Relaxed surfaces of Pd6SnPb (P4/mmm)

Miller indices refer to the conventional cell with roughly a = 4.0 Å, c = 8.0 Å. A slab's termination, or an adsorbate's site, needn't be the most stable one. Unless it was free, the lattice is the bulk crystal's, which may come from another functional.

A (112) slab (5 Pb, 30 Pd and 5 Sn atoms), relaxed in r2SCAN:
40
Lattice="5.7095 0 0 0 9.8882 0 0 0 23.81" pbc="T T F"
Pb 2.855 3.3 7.137
Pd 1.43 0.765 7.297
Pd 4.279 0.765 7.297
Pd 0 3.337 7.32
Pd 1.412 5.818 7.333
Pd 4.298 5.818 7.333
Sn 0 8.238 7.287
Pd 2.855 8.234 7.309
Pb 0 1.658 9.575
Pd 2.855 1.673 9.568
Pd 1.44 4.165 9.607
Pd 4.269 4.165 9.607
Pd 0 6.586 9.602
Sn 2.855 6.584 9.574
Pd 1.429 9.012 9.571
Pd 4.281 9.012 9.571
Pd 0 -0.001 11.905
Pb 2.855 -0.001 11.905
Pd 1.43 2.52 11.929
Pd 4.28 2.52 11.929
Sn 0 4.943 11.905
Pd 2.855 4.943 11.905
Pd 1.43 7.367 11.881
Pd 4.28 7.367 11.881
Pd 1.429 0.874 14.239
Pd 4.281 0.874 14.239
Pd 0 3.301 14.208
Sn 2.855 3.302 14.236
Pd 1.44 5.721 14.203
Pd 4.269 5.721 14.203
Pb 0 8.229 14.235
Pd 2.855 8.213 14.242
Sn 0 1.648 16.523
Pd 2.855 1.652 16.501
Pd 1.412 4.069 16.477
Pd 4.298 4.069 16.477
Pd 0 6.549 16.491
Pd 1.43 9.122 16.513
Pd 4.279 9.122 16.513
Pb 2.855 6.586 16.673

A (001) slab (2 Pb, 12 Pd and 2 Sn atoms), relaxed in r2SCAN with the first 8 atoms held:
16
Lattice="4.0372 0 0 0 4.0372 0 0 0 28.4903" pbc="T T F"
Pd 2.019 0 11.131
Pd 0 2.019 11.131
Pd 0 0 13.207
Pb 2.019 2.019 13.207
Pd 2.019 0 15.283
Pd 0 2.019 15.283
Pd 0 0 17.244
Sn 2.019 2.019 17.244
Pd 2.019 0 7.29
Pd 0 2.019 7.29
Sn 2.019 2.019 9.115
Pd 0 0 9.2
Pd 2.019 0 19.209
Pd 0 2.019 19.209
Pd 0 0 21.145
Pb 2.019 2.019 21.335

A (113) slab (12 Pb, 72 Pd and 12 Sn atoms), relaxed in r2SCAN:
96
Lattice="5.7095 0 0 0 23.5392 0 0 0 26.1691" pbc="T T F"
Pb 2.855 2.989 7.274
Pd 0 2.997 7.441
Pd 1.422 5.357 7.878
Pd 4.287 5.357 7.878
Pd 1.446 17.112 7.922
Pd 4.264 17.112 7.922
Sn 2.855 19.404 8.222
Pd 0 19.452 8.212
Sn 0 7.71 8.264
Pd 2.855 7.681 8.285
Pd 1.429 10.013 8.739
Pd 4.28 10.013 8.739
Pd 1.446 21.753 8.688
Pd 4.263 21.753 8.688
Pb 0 0.613 8.969
Pb 2.855 12.511 9.023
Pd 2.855 0.763 9.106
Pd 0 12.465 9.243
Pd 1.422 14.871 9.656
Pd 4.287 14.871 9.656
Pd 1.437 3.162 9.752
Pd 4.272 3.162 9.752
Pd 0 5.526 10.238
Sn 2.855 5.556 10.216
Sn 0 17.234 10.172
Pd 2.855 17.225 10.242
Pd 1.423 19.647 10.586
Pd 4.287 19.647 10.586
Pd 1.427 7.923 10.658
Pd 4.283 7.923 10.658
Pb 0 10.403 11.15
Pd 2.855 10.427 11.13
Pd 0 22.162 11.095
Pb 2.855 22.161 11.088
Pd 1.414 1.073 11.589
Pd 4.296 1.073 11.589
Pd 1.433 12.858 11.653
Pd 4.276 12.858 11.653
Pd 2.855 3.448 12.148
Pd 0 15.227 12.099
Sn 2.855 15.188 12.077
Sn 0 3.461 12.166
Pd 1.431 5.84 12.611
Pd 4.278 5.84 12.611
Pd 1.426 17.606 12.576
Pd 4.283 17.606 12.576
Pd 2.855 20.082 13.04
Pd 0 8.301 13.129
Pb 2.855 8.324 13.114
Pb 0 20.059 13.055
Pd 1.428 10.777 13.593
Pd 4.281 10.777 13.593
Pd 1.424 22.543 13.558
Pd 4.286 22.543 13.558
Pd 0 1.396 14.021
Sn 2.855 1.383 14.003
Sn 0 13.195 14.092
Pd 2.855 13.156 14.07
Pd 1.421 15.525 14.516
Pd 4.288 15.525 14.516
Pd 1.441 3.77 14.58
Pd 4.268 3.77 14.58
Pd 0 17.956 15.039
Pb 2.855 17.98 15.019
Pb 0 6.222 15.081
Pd 2.855 6.221 15.074
Pd 1.428 20.46 15.511
Pd 4.281 20.46 15.511
Pd 1.432 8.736 15.583
Pd 4.278 8.736 15.583
Pd 0 11.158 15.928
Pd 2.855 22.857 15.931
Sn 2.855 11.149 15.997
Sn 0 22.827 15.953
Pd 1.417 1.682 16.418
Pd 4.292 1.682 16.418
Pd 1.433 13.512 16.513
Pd 4.277 13.512 16.513
Pd 2.855 15.918 16.926
Pd 0 4.081 17.063
Pb 0 15.872 17.146
Pb 2.855 4.231 17.201
Pd 1.425 18.37 17.43
Pd 4.284 18.37 17.43
Pd 1.409 6.63 17.481
Pd 4.301 6.63 17.481
Sn 0 8.979 17.947
Pd 0 20.702 17.884
Sn 2.855 20.673 17.906
Pd 2.855 8.931 17.957
Pd 1.409 11.271 18.247
Pd 4.301 11.271 18.247
Pd 1.433 23.026 18.291
Pd 4.277 23.026 18.291
Pd 2.855 1.847 18.728
Pb 0 1.855 18.895

A (111) slab (8 Pb, 48 Pd and 8 Sn atoms), relaxed in r2SCAN:
64
Lattice="5.7095 0 0 0 17.1263 0 0 0 25.1857" pbc="T T F"
Pd 0 17.024 7.374
Sn 2.855 16.959 7.407
Pd 1.437 14.722 8.02
Pd 4.273 14.722 8.02
Pd 1.409 6.151 8.054
Pd 4.3 6.151 8.054
Pb 2.855 3.774 8.429
Pb 0 12.298 8.447
Pd 0 3.794 8.634
Pd 2.855 12.395 8.654
Pd 1.439 1.393 9.187
Pd 4.27 1.393 9.187
Pd 1.423 9.98 9.253
Pd 4.286 9.98 9.253
Sn 2.855 7.677 9.785
Pd 0 7.651 9.873
Sn 0 16.159 9.954
Pd 2.855 16.164 10.002
Pd 1.436 5.288 10.604
Pd 4.273 5.288 10.604
Pd 1.418 13.84 10.645
Pd 4.292 13.84 10.645
Pd 2.855 2.856 11.186
Pd 0 11.434 11.236
Pb 0 2.855 11.258
Pb 2.855 11.418 11.272
Pd 1.419 0.435 11.926
Pd 4.291 0.435 11.926
Pd 1.432 8.987 11.879
Pd 4.277 8.987 11.879
Sn 0 6.683 12.515
Pd 2.855 6.666 12.555
Pd 0 15.217 12.63
Sn 2.855 15.199 12.67
Pd 1.436 4.322 13.26
Pd 4.274 4.322 13.26
Pd 1.423 12.896 13.307
Pd 4.287 12.896 13.307
Pb 2.855 1.901 13.928
Pd 2.855 10.448 13.95
Pb 0 10.464 13.914
Pd 0 1.901 14
Pd 1.437 8.043 14.541
Pd 4.273 8.043 14.541
Pd 1.418 16.594 14.582
Pd 4.291 16.594 14.582
Pd 0 5.719 15.184
Sn 2.855 5.723 15.232
Pd 2.855 14.232 15.313
Sn 0 14.206 15.4
Pd 1.431 11.903 15.932
Pd 4.278 11.903 15.932
Pd 1.416 3.363 15.998
Pd 4.294 3.363 15.998
Pd 0 9.488 16.531
Pd 2.855 0.962 16.552
Pb 2.855 9.585 16.739
Pb 0 0.982 16.757
Pd 1.445 15.731 17.132
Pd 4.264 15.731 17.132
Pd 1.418 7.161 17.166
Pd 4.291 7.161 17.166
Sn 0 4.924 17.778
Pd 2.855 4.859 17.812
